Relaxed surfaces of MnPd3Ge2 (P-62m)

Miller indices refer to the conventional cell with roughly a = 6.7 Å, c = 7.1 Å. A slab's termination, or an adsorbate's site, needn't be the most stable one. Unless it was free, the lattice is the bulk crystal's, which may come from another functional.

A (10-10) slab (24 Ge, 12 Mn and 36 Pd atoms), relaxed in RPBE with the first 28 atoms held:
72
Lattice="6.7681 0 0 0 14.3901 0 0 0 24.4594" pbc="T T F"
Pd 4.275 1.745 9.915
Pd 4.275 5.45 9.915
Pd 4.275 8.94 9.915
Pd 4.275 12.645 9.915
Ge 3.384 0 11.458
Mn 6.119 0 11.458
Pd 1.602 1.745 11.458
Ge 3.384 3.598 11.458
Pd 6.054 3.598 11.458
Pd 1.602 5.45 11.458
Ge 3.384 7.195 11.458
Mn 6.119 7.195 11.458
Pd 1.602 8.94 11.458
Ge 3.384 10.793 11.458
Pd 6.054 10.793 11.458
Pd 1.602 12.645 11.458
Pd 4.275 1.745 13.001
Pd 4.275 5.45 13.001
Pd 4.275 8.94 13.001
Pd 4.275 12.645 13.001
Ge 0 1.86 13.412
Ge 0 5.335 13.412
Ge 0 9.055 13.412
Ge 0 12.53 13.412
Mn 2.016 0 13.827
Pd 2.049 3.598 13.771
Mn 2.016 7.195 13.827
Pd 2.049 10.793 13.771
Pd 0.993 1.475 7.259
Pd 0.993 5.72 7.259
Pd 0.993 8.67 7.259
Pd 0.993 12.915 7.259
Ge 3.463 2.08 7.478
Ge 3.463 5.115 7.478
Ge 3.463 9.275 7.478
Ge 3.463 12.31 7.478
Mn 5.45 0 7.991
Pd 5.551 3.598 7.961
Mn 5.45 7.195 7.991
Pd 5.551 10.793 7.961
Mn 2.114 0 9.115
Mn 2.114 7.195 9.115
Pd 2.026 3.598 9.152
Pd 2.026 10.793 9.152
Ge 0.011 1.866 9.482
Ge 0.011 5.329 9.482
Ge 0.011 9.061 9.482
Ge 0.011 12.524 9.482
Mn 5.51 0 14.964
Pd 5.49 3.598 15.028
Mn 5.51 7.195 14.964
Pd 5.49 10.793 15.028
Ge 3.411 1.858 15.35
Ge 3.411 5.337 15.35
Ge 3.411 9.053 15.35
Ge 3.411 12.532 15.35
Pd 0.885 1.646 15.805
Pd 0.885 5.549 15.805
Pd 0.885 8.841 15.805
Pd 0.885 12.744 15.805
Pd 2.662 3.598 16.978
Pd 2.662 10.793 16.978
Mn 2.769 0 17.083
Mn 2.769 7.195 17.083
Pd 5.09 1.551 17.222
Pd 5.09 5.644 17.222
Pd 5.09 8.746 17.222
Pd 5.09 12.839 17.222
Ge 0.035 3.598 17.269
Ge 0.035 10.793 17.269
Ge 0.251 0 17.72
Ge 0.251 7.195 17.72

A (10-10) slab with H added as an adsorbate (24 Ge, 1 H, 12 Mn and 36 Pd atoms, net moment 0.3 μB), relaxed in RPBE with the first 48 atoms held:
73
Lattice="6.7681 0 0 0 14.3901 0 0 0 24.4594" pbc="T T F"
Ge 0.251 0 5.489
Ge 0.251 7.195 5.489
Ge 0.035 3.598 5.941
Ge 0.035 10.793 5.941
Pd 5.09 1.551 5.987
Pd 5.09 5.644 5.987
Pd 5.09 8.746 5.987
Pd 5.09 12.839 5.987
Mn 2.769 0 6.126
Mn 2.769 7.195 6.126
Pd 2.662 3.598 6.231
Pd 2.662 10.793 6.231
Pd 0.885 1.646 7.405
Pd 0.885 5.549 7.405
Pd 0.885 8.841 7.405
Pd 0.885 12.744 7.405
Ge 3.411 1.858 7.86
Ge 3.411 5.337 7.86
Ge 3.411 9.053 7.86
Ge 3.411 12.532 7.86
Mn 5.51 0 8.245
Pd 5.49 3.598 8.181
Mn 5.51 7.195 8.245
Pd 5.49 10.793 8.181
Mn 2.016 0 9.382
Pd 2.049 3.598 9.439
Mn 2.016 7.195 9.382
Pd 2.049 10.793 9.439
Ge 0 1.86 9.798
Ge 0 5.335 9.798
Ge 0 9.055 9.798
Ge 0 12.53 9.798
Pd 4.275 1.745 10.208
Pd 4.275 5.45 10.208
Pd 4.275 8.94 10.208
Pd 4.275 12.645 10.208
Ge 3.384 0 11.751
Mn 6.119 0 11.751
Pd 1.602 1.745 11.751
Ge 3.384 3.598 11.751
Pd 6.054 3.598 11.751
Pd 1.602 5.45 11.751
Ge 3.384 7.195 11.751
Mn 6.119 7.195 11.751
Pd 1.602 8.94 11.751
Ge 3.384 10.793 11.751
Pd 6.054 10.793 11.751
Pd 1.602 12.645 11.751
Pd 4.225 1.772 13.335
Pd 4.259 5.426 13.314
Pd 4.26 8.964 13.315
Pd 4.225 12.618 13.335
Ge 6.753 1.855 13.713
Ge 6.753 5.332 13.711
Ge 6.754 9.059 13.713
Ge 6.753 12.535 13.714
Mn 2.102 -0.001 14.098
Pd 1.963 3.634 14.08
Mn 2.175 7.195 14.133
Pd 1.964 10.756 14.08
Mn 5.428 0 15.203
Pd 5.548 3.577 15.25
Mn 5.4 7.194 15.221
Pd 5.546 10.815 15.252
Ge 3.421 2.141 15.764
Ge 3.483 5.08 15.764
Ge 3.482 9.31 15.764
Ge 3.422 12.251 15.765
Pd 0.968 1.472 15.942
Pd 0.967 12.914 15.944
Pd 0.993 5.71 15.959
Pd 0.993 8.679 15.96
H 0.098 7.193 16.533

A (10-10) slab (24 Ge, 12 Mn and 36 Pd atoms, net moment 0.1 μB), relaxed in RPBE with the first 48 atoms held:
72
Lattice="6.7681 0 0 0 14.3901 0 0 0 24.4594" pbc="T T F"
Ge 0.251 0 5.489
Ge 0.251 7.195 5.489
Ge 0.035 3.598 5.941
Ge 0.035 10.793 5.941
Pd 5.09 1.551 5.987
Pd 5.09 5.644 5.987
Pd 5.09 8.746 5.987
Pd 5.09 12.839 5.987
Mn 2.769 0 6.126
Mn 2.769 7.195 6.126
Pd 2.662 3.598 6.231
Pd 2.662 10.793 6.231
Pd 0.885 1.646 7.405
Pd 0.885 5.549 7.405
Pd 0.885 8.841 7.405
Pd 0.885 12.744 7.405
Ge 3.411 1.858 7.86
Ge 3.411 5.337 7.86
Ge 3.411 9.053 7.86
Ge 3.411 12.532 7.86
Mn 5.51 0 8.245
Pd 5.49 3.598 8.181
Mn 5.51 7.195 8.245
Pd 5.49 10.793 8.181
Mn 2.016 0 9.382
Pd 2.049 3.598 9.439
Mn 2.016 7.195 9.382
Pd 2.049 10.793 9.439
Ge 0 1.86 9.798
Ge 0 5.335 9.798
Ge 0 9.055 9.798
Ge 0 12.53 9.798
Pd 4.275 1.745 10.208
Pd 4.275 5.45 10.208
Pd 4.275 8.94 10.208
Pd 4.275 12.645 10.208
Ge 3.384 0 11.751
Mn 6.119 0 11.751
Pd 1.602 1.745 11.751
Ge 3.384 3.598 11.751
Pd 6.054 3.598 11.751
Pd 1.602 5.45 11.751
Ge 3.384 7.195 11.751
Mn 6.119 7.195 11.751
Pd 1.602 8.94 11.751
Ge 3.384 10.793 11.751
Pd 6.054 10.793 11.751
Pd 1.602 12.645 11.751
Pd 4.246 1.764 13.331
Pd 4.251 5.428 13.321
Pd 4.251 8.963 13.322
Pd 4.246 12.626 13.331
Ge 6.761 1.867 13.726
Ge 6.761 5.341 13.724
Ge 6.761 9.049 13.726
Ge 6.761 12.523 13.727
Mn 2.102 -0.001 14.099
Pd 1.979 3.602 14.053
Mn 2.127 7.195 14.112
Pd 1.979 10.788 14.053
Mn 5.43 0 15.215
Mn 5.408 7.194 15.23
Pd 5.551 3.6 15.262
Pd 5.549 10.791 15.264
Ge 3.424 2.137 15.755
Ge 3.432 5.092 15.752
Ge 3.432 9.297 15.753
Ge 3.425 12.255 15.756
Pd 0.971 1.467 15.955
Pd 0.962 5.728 15.952
Pd 0.962 8.66 15.953
Pd 0.97 12.919 15.957
